Relaxed structures: WSe2 on Bi2Te3

In the stack, the two sheets are strained by up to about 3% to share a cell.

The stack (Bi8Se14Te12W7), relaxed in r2SCAN+rVV10:
41
Lattice="8.7419 0 0 -4.371 7.5707 0 0 0 28.4791" pbc="T T F"
Te 0 0 7
Te 4.371 0 7
Te -2.186 3.785 7
Te 2.186 3.785 7
Bi 0 2.524 8.721
Bi 4.371 2.523 8.721
Bi -2.186 6.309 8.722
Bi 2.186 6.309 8.721
Te 2.185 1.262 10.778
Te 6.556 1.261 10.779
Te -0.001 5.047 10.778
Te 4.372 5.048 10.778
Bi 4.371 0 12.829
Bi -2.185 3.787 12.829
Bi 2.184 3.785 12.829
Bi -4.371 7.57 12.831
Te 4.367 2.522 14.549
Te 0.003 2.527 14.559
Te -2.187 6.309 14.56
Te 2.187 6.307 14.559
Se 2.184 0.533 18.141
Se 7.799 1.609 18.146
Se 1.561 3.776 18.138
Se -1.562 4.852 18.143
Se 4.058 5.937 18.14
Se 0.93 7.022 18.144
Se 4.685 2.696 18.158
W 0.31 0.169 19.811
W 5.93 1.25 19.817
W 2.807 2.334 19.813
W -0.313 3.413 19.811
W 5.307 4.498 19.815
W 2.183 5.578 19.81
W -0.94 6.659 19.811
Se 2.183 0.531 21.479
Se 7.804 1.612 21.48
Se 4.681 2.694 21.482
Se 1.559 3.776 21.479
Se -1.562 4.857 21.479
Se 4.056 5.938 21.479
Se 0.934 7.019 21.48
